Relaxed structures: P63/mcm Hf5Ge3(10-10) on R-3c LaAlO3(10-14)

1 cell of Hf5Ge3(10-10) on 1 of LaAlO3(10-14), with [0001] along [1-210]; the film is strained by −2.8% and −4.7% in the plane and +2.8% along its normal. The learned potential PET-MAD placed the film on the substrate, for up to three pairs of terminations. DFT then relaxed up to 6 Å on each side of the interface, with the rest of the substrate held and the rest of the film rigid, and the same atoms of each slab alone.

The interface (14 Al, 12 Ge, 20 Hf, 14 La and 42 O atoms), relaxed in r2SCAN+rVV10:
102
Lattice="5.3496 0 0 0 7.5583 0 0 0 46.08" pbc="T T F"
O 1.676 3.75 6.992
O 3.669 7.53 6.995
La 2.666 1.843 7.942
La 2.683 5.625 7.942
O 0.037 1.844 7.966
O 5.315 5.625 7.964
Al 0.211 3.741 8.083
Al 5.137 7.52 8.084
O 3.907 3.704 9.093
O 1.441 7.483 9.098
O 4.159 0.001 9.594
O 1.188 3.781 9.592
La 0.007 1.851 10.697
O 2.598 1.855 10.67
Al 2.676 3.744 10.675
O 2.753 5.633 10.671
La 5.341 5.63 10.697
Al 2.672 7.523 10.677
O 4.128 3.674 11.889
O 1.222 7.453 11.891
O 3.88 0.045 12.157
O 1.469 3.824 12.158
O 0.15 1.861 13.351
La 2.675 1.861 13.351
Al 0 3.75 13.351
La 2.675 5.64 13.351
O 5.199 5.64 13.351
Al 0 7.53 13.351
O 3.937 3.647 14.611
O 1.413 7.427 14.611
O 4.087 0.081 14.761
O 1.262 3.861 14.761
La 0 1.868 16.021
O 2.524 1.868 16.021
Al 2.675 3.758 16.021
La 0 5.647 16.021
O 2.825 5.647 16.021
Al 2.675 7.537 16.021
O 4.087 3.655 17.281
O 1.262 7.434 17.281
O 3.937 0.089 17.431
O 1.413 3.868 17.431
O 0.15 1.875 18.691
La 2.675 1.875 18.691
Al 0 3.765 18.691
La 2.675 5.654 18.691
O 5.199 5.654 18.691
Al 0 7.544 18.691
O 3.924 3.7 19.939
O 1.449 7.439 19.911
O 1.249 3.868 20.126
O 4.121 0.058 20.153
O 2.571 1.879 21.298
La 0.001 5.665 21.343
Al 2.655 0.021 21.368
La 5.348 1.893 21.368
Al 2.682 3.741 21.37
O 2.773 5.664 21.41
O 1.164 0.012 22.524
O 4.114 3.642 22.603
O 1.432 3.758 22.837
O 3.867 0.129 22.907
O 5.238 5.662 23.868
Al 5.318 3.822 24.023
La 2.709 5.654 23.962
Al 0.033 7.531 24.031
La 2.624 1.88 24.165
O 0.067 1.895 24.271
O 1.559 7.412 25.046
O 3.879 3.669 25.279
Hf 5.214 2.414 26.591
Hf 2.584 4.263 26.879
Hf 1.209 7.055 26.991
Hf 3.891 7.121 27.358
Ge 2.471 1.822 27.726
Ge 5.266 4.809 27.785
Ge 5.282 1.011 29.203
Ge 2.52 5.667 29.272
Hf 1.207 3.326 29.719
Hf 3.873 3.311 29.66
Hf 2.576 0.524 30.238
Hf 5.206 6.154 30.265
Hf 5.218 1.313 32.008
Ge 2.544 2.51 32.008
Ge 5.216 4.145 32.007
Hf 2.545 5.342 32.007
Hf 2.542 0.53 33.816
Hf 5.218 6.127 33.812
Hf 1.204 3.327 34.319
Hf 3.88 3.329 34.321
Ge 5.217 1.009 34.775
Ge 2.543 5.646 34.776
Ge 2.543 1.875 36.293
Ge 5.218 4.778 36.292
Hf 1.205 7.106 36.758
Hf 3.88 7.107 36.757
Hf 5.217 2.353 37.335
Hf 2.542 4.301 37.334
Hf 2.542 1.478 38.958
Hf 5.217 5.174 38.958
Ge 5.22 0.381 39.108
Ge 2.543 6.272 39.111

The strained slab of P63/mcm Hf5Ge3(10-10) alone (12 Ge and 20 Hf atoms), relaxed in r2SCAN+rVV10:
32
Lattice="5.3496 0 0 0 7.5583 0 0 0 25.6" pbc="T T F"
Hf 5.237 2.22 6.695
Hf 2.562 4.394 6.695
Hf 1.224 7.086 7.101
Hf 3.899 7.086 7.102
Ge 2.562 1.872 7.484
Ge 5.237 4.742 7.483
Ge 5.237 0.973 9.124
Ge 2.562 5.641 9.124
Hf 1.225 3.307 9.526
Hf 3.899 3.307 9.525
Hf 2.562 0.521 10.055
Hf 5.236 6.093 10.054
Hf 5.237 1.293 11.852
Ge 2.563 2.49 11.852
Ge 5.234 4.125 11.85
Hf 2.564 5.322 11.851
Hf 2.56 0.51 13.659
Hf 5.236 6.106 13.656
Hf 1.223 3.307 14.163
Hf 3.898 3.309 14.164
Ge 5.236 0.989 14.619
Ge 2.561 5.626 14.62
Ge 2.562 1.855 16.136
Ge 5.236 4.758 16.136
Hf 1.223 7.086 16.601
Hf 3.898 7.087 16.6
Hf 5.235 2.333 17.178
Hf 2.56 4.281 17.177
Hf 2.561 1.458 18.802
Hf 5.235 5.154 18.802
Ge 5.238 0.361 18.952
Ge 2.562 6.252 18.954

The interface (14 Al, 12 Ge, 20 Hf, 14 La and 42 O atoms), relaxed in r2SCAN+rVV10:
102
Lattice="5.3496 0 0 0 7.5583 0 0 0 46.08" pbc="T T F"
O 3.652 3.746 6.993
O 1.693 7.523 6.991
O 0.055 1.879 7.954
La 2.665 1.887 7.958
La 2.684 5.663 7.957
O 5.296 5.656 7.956
Al 5.129 3.759 8.078
Al 0.22 7.539 8.078
O 3.93 0.034 9.136
O 1.417 3.813 9.141
O 4.14 3.696 9.567
O 1.208 7.476 9.566
La 0.002 1.863 10.706
O 2.571 1.865 10.684
Al 2.689 3.753 10.69
O 2.78 5.645 10.682
La 5.347 5.641 10.707
Al 2.66 7.532 10.689
O 4.055 0.058 11.979
O 1.296 3.838 11.982
O 3.959 3.661 12.089
O 1.392 7.439 12.091
O 0.15 1.861 13.365
La 2.675 1.861 13.365
Al 0 3.75 13.365
La 2.675 5.64 13.365
O 5.199 5.64 13.365
Al 0 7.53 13.365
O 3.937 3.647 14.624
O 1.413 7.427 14.624
O 4.087 0.081 14.774
O 1.262 3.861 14.774
La 0 1.868 16.034
O 2.524 1.868 16.034
Al 2.675 3.758 16.034
La 0 5.647 16.034
O 2.825 5.647 16.034
Al 2.675 7.537 16.034
O 4.087 3.655 17.294
O 1.262 7.434 17.294
O 3.937 0.089 17.444
O 1.413 3.868 17.444
O 0.15 1.875 18.704
La 2.675 1.875 18.704
Al 0 3.765 18.704
La 2.675 5.654 18.704
O 5.199 5.654 18.704
Al 0 7.544 18.704
O 1.351 3.891 20.02
O 1.348 7.429 20.039
O 4.026 0.061 20.052
O 4.029 3.687 20.073
O 2.548 1.874 21.306
Al 2.695 0.015 21.381
La 5.341 1.876 21.388
Al 2.637 3.735 21.384
O 2.79 5.65 21.431
La 0.006 5.655 21.355
O 1.2 3.749 22.594
O 4.06 0.141 22.67
O 1.382 7.546 22.791
O 3.899 3.61 22.872
O 5.222 5.655 23.881
La 2.699 5.657 23.969
Al 5.303 7.497 24.037
Al 0.033 3.785 24.065
La 2.618 1.878 24.165
O 0.076 1.862 24.296
O 1.568 3.908 25.094
O 3.87 0.097 25.312
Hf 5.199 1.339 26.607
Hf 2.56 7.061 26.889
Hf 1.167 4.264 27.027
Hf 3.851 4.192 27.35
Ge 2.441 1.939 27.752
Ge 5.232 6.507 27.806
Ge 5.244 2.75 29.213
Ge 2.488 5.65 29.283
Hf 1.173 0.434 29.732
Hf 3.839 0.449 29.675
Hf 2.543 3.24 30.258
Hf 5.173 5.161 30.283
Ge 2.508 1.249 32.02
Hf 5.187 2.446 32.021
Hf 2.511 5.975 32.022
Ge 5.186 7.172 32.022
Hf 2.51 3.231 33.826
Hf 5.184 5.192 33.829
Hf 1.172 0.433 34.334
Hf 3.846 0.431 34.333
Ge 5.185 2.75 34.789
Ge 2.509 5.671 34.789
Ge 2.51 1.882 36.306
Ge 5.185 6.538 36.306
Hf 1.172 4.212 36.77
Hf 3.847 4.21 36.771
Hf 5.184 1.405 37.347
Hf 2.509 7.016 37.348
Hf 2.509 2.278 38.972
Hf 5.184 6.141 38.971
Ge 5.185 3.376 39.124
Ge 2.512 5.044 39.122

The interface (14 Al, 12 Ge, 20 Hf, 14 La and 42 O atoms), relaxed in r2SCAN+rVV10:
102
Lattice="5.3496 0 0 0 7.5583 0 0 0 46.08" pbc="T T F"
O 4.331 3.742 6.97
O 4.316 7.544 7.013
O 2.484 1.871 7.878
O 2.603 5.635 7.937
La 5.268 5.641 7.935
La 5.292 1.87 7.971
Al 2.841 3.738 8.06
Al 2.821 7.549 8.082
O 1.307 3.794 9.236
O 1.249 7.492 9.159
O 3.935 3.668 9.486
O 3.873 0.053 9.553
O 0.126 1.863 10.695
La 2.646 1.879 10.721
Al 5.344 3.751 10.676
La 2.647 5.626 10.674
O 5.26 5.645 10.657
Al 0.007 7.535 10.675
O 1.434 7.44 11.917
O 4.011 3.67 12.031
O 1.331 3.849 12.02
O 4.123 0.06 12.138
La 0 1.868 13.351
O 2.524 1.868 13.351
Al 2.675 3.758 13.351
La 0 5.647 13.351
O 2.825 5.647 13.351
Al 2.675 7.537 13.351
O 4.087 3.655 14.611
O 1.262 7.434 14.611
O 3.937 0.089 14.761
O 1.413 3.868 14.761
O 0.15 1.875 16.021
La 2.675 1.875 16.021
Al 0 3.765 16.021
La 2.675 5.654 16.021
O 5.199 5.654 16.021
Al 0 7.544 16.021
O 3.937 3.662 17.281
O 1.413 7.441 17.281
O 4.087 0.096 17.431
O 1.262 3.875 17.431
La 0 1.882 18.691
O 2.524 1.882 18.691
Al 2.675 3.772 18.691
La 0 5.662 18.691
O 2.825 5.662 18.691
Al 2.675 7.551 18.691
O 4.122 3.657 19.911
O 1.293 7.489 19.989
O 3.962 0.105 20.075
O 1.447 3.842 20.153
La 2.677 1.886 21.327
O 5.248 5.663 21.274
O 0.11 1.89 21.42
Al 5.33 3.811 21.373
La 2.667 5.691 21.373
Al 5.336 7.521 21.372
O 3.831 3.801 22.513
O 1.337 7.405 22.724
O 4.013 7.539 22.713
O 1.179 3.915 22.915
O 2.553 1.891 23.866
Al 2.693 0.047 24.021
La 0.029 1.874 23.954
Al 2.715 3.761 24
La 0.012 5.686 24.237
O 2.68 5.666 24.304
O 4.201 3.644 25.051
O 4.029 7.543 25.344
Hf 2.623 6.228 26.622
Hf 5.33 0.504 26.908
Hf 3.989 3.342 27.019
Hf 1.309 3.324 27.412
Ge 2.659 1.054 27.834
Ge 5.303 5.621 27.759
Ge 2.706 4.819 29.235
Ge 5.272 1.91 29.311
Hf 1.31 7.12 29.719
Hf 3.992 7.126 29.744
Hf 2.615 2.405 30.307
Hf 0.004 4.326 30.278
Ge 2.647 0.392 32.045
Hf 5.326 1.59 32.046
Hf 2.65 5.118 32.047
Ge 5.325 6.315 32.047
Hf 2.649 2.374 33.851
Hf 5.323 4.335 33.854
Hf 1.311 7.134 34.359
Hf 3.985 7.133 34.358
Ge 5.324 1.894 34.814
Ge 2.648 4.814 34.814
Ge 2.649 1.026 36.331
Ge 5.324 5.681 36.331
Hf 1.311 3.355 36.795
Hf 3.985 3.353 36.796
Hf 5.323 0.548 37.372
Hf 2.648 6.159 37.373
Hf 2.648 1.421 38.997
Hf 5.323 5.284 38.996
Ge 5.324 2.519 39.149
Ge 2.651 4.187 39.147
